Relaxed crystal structures

PtBe12 (I4/mmm), relaxed in r2SCAN+rVV10:
{"group": "I4/mmm", "cell": {"a": 7.225, "c": 4.174}, "sites": [["Pt", "2a", 0, 0, 0], ["Be", "8f", 0.25, 0.25, 0.25], ["Be", "8i", 0.3488, 0, 0], ["Be", "8j", 0.2761, 0.5, 0]]}

PtBe (Pm-3m), relaxed in r2SCAN+rVV10:
{"group": "Pm-3m", "cell": {"a": 2.822}, "sites": [["Pt", "1a", 0, 0, 0], ["Be", "1b", 0.5, 0.5, 0.5]]}

Pt2Be3 (I4/mmm), relaxed in r2SCAN+rVV10:
{"group": "I4/mmm", "cell": {"a": 2.852, "c": 13.143}, "sites": [["Be", "2a", 0, 0, 0], ["Be", "4e", 0, 0, 0.2061], ["Pt", "4e", 0, 0, 0.3913]]}

Pt3Be4 (I4/mmm), relaxed in r2SCAN+rVV10:
{"group": "I4/mmm", "cell": {"a": 2.846, "c": 18.747}, "sites": [["Pt", "2a", 0, 0, 0], ["Pt", "4e", 0, 0, 0.1515], ["Be", "4e", 0, 0, 0.4256], ["Be", "4e", 0, 0, 0.2806]]}

PtBe4C (P4/mmm), relaxed in r2SCAN+rVV10:
{"group": "P4/mmm", "cell": {"a": 3.018, "c": 5.805}, "sites": [["C", "1a", 0, 0, 0], ["Pt", "1d", 0.5, 0.5, 0.5], ["Be", "4i", 0, 0.5, 0.1862]]}

PtCuBe2 (P4/mmm), relaxed in r2SCAN+rVV10:
{"group": "P4/mmm", "cell": {"a": 2.771, "c": 5.452}, "sites": [["Pt", "1a", 0, 0, 0], ["Cu", "1b", 0, 0, 0.5], ["Be", "2h", 0.5, 0.5, 0.2627]]}

IrPtBe3 (I4mm), relaxed in r2SCAN+rVV10:
{"group": "I4mm", "cell": {"a": 2.818, "c": 13.136}, "sites": [["Be", "2a", 0, 0, 0], ["Be", "2a", 0, 0, 0.2203], ["Be", "2a", 0, 0, 0.8087], ["Ir", "2a", 0, 0, 0.4006], ["Pt", "2a", 0, 0, 0.6201]]}

Ir2PtBe4 (I4/mmm), relaxed in r2SCAN+rVV10:
{"group": "I4/mmm", "cell": {"a": 2.799, "c": 18.759}, "sites": [["Pt", "2a", 0, 0, 0], ["Ir", "4e", 0, 0, 0.152], ["Be", "4e", 0, 0, 0.4199], ["Be", "4e", 0, 0, 0.2802]]}

Rh2PtBe4 (I4/mmm), relaxed in r2SCAN+rVV10:
{"group": "I4/mmm", "cell": {"a": 2.782, "c": 18.696}, "sites": [["Pt", "2a", 0, 0, 0], ["Rh", "4e", 0, 0, 0.1517], ["Be", "4e", 0, 0, 0.4204], ["Be", "4e", 0, 0, 0.2805]]}

Ir2Pt2Be5 (I4/mmm), relaxed in r2SCAN+rVV10:
{"group": "I4/mmm", "cell": {"a": 2.805, "c": 24.405}, "sites": [["Be", "2b", 0, 0, 0.5], ["Pt", "4e", 0, 0, 0.058], ["Ir", "4e", 0, 0, 0.1748], ["Be", "4e", 0, 0, 0.3786], ["Be", "4e", 0, 0, 0.2732]]}

Ir4PtBe7 (P4/mmm), relaxed in r2SCAN+rVV10:
{"group": "P4/mmm", "cell": {"a": 2.801, "c": 15.899}, "sites": [["Pt", "1a", 0, 0, 0], ["Be", "2h", 0.5, 0.5, 0.0943], ["Ir", "2g", 0, 0, 0.1792], ["Be", "2h", 0.5, 0.5, 0.2587], ["Be", "2g", 0, 0, 0.3311], ["Ir", "2h", 0.5, 0.5, 0.4099], ["Be", "1b", 0, 0, 0.5]]}

Ir4PtBe7 (P4/mmm), relaxed in PBE:
{"group": "P4/mmm", "cell": {"a": 2.819, "c": 16.024}, "sites": [["Pt", "1a", 0, 0, 0], ["Be", "2h", 0.5, 0.5, 0.0946], ["Ir", "2g", 0, 0, 0.1796], ["Be", "2h", 0.5, 0.5, 0.259], ["Be", "2g", 0, 0, 0.3307], ["Ir", "2h", 0.5, 0.5, 0.4096], ["Be", "1b", 0, 0, 0.5]]}
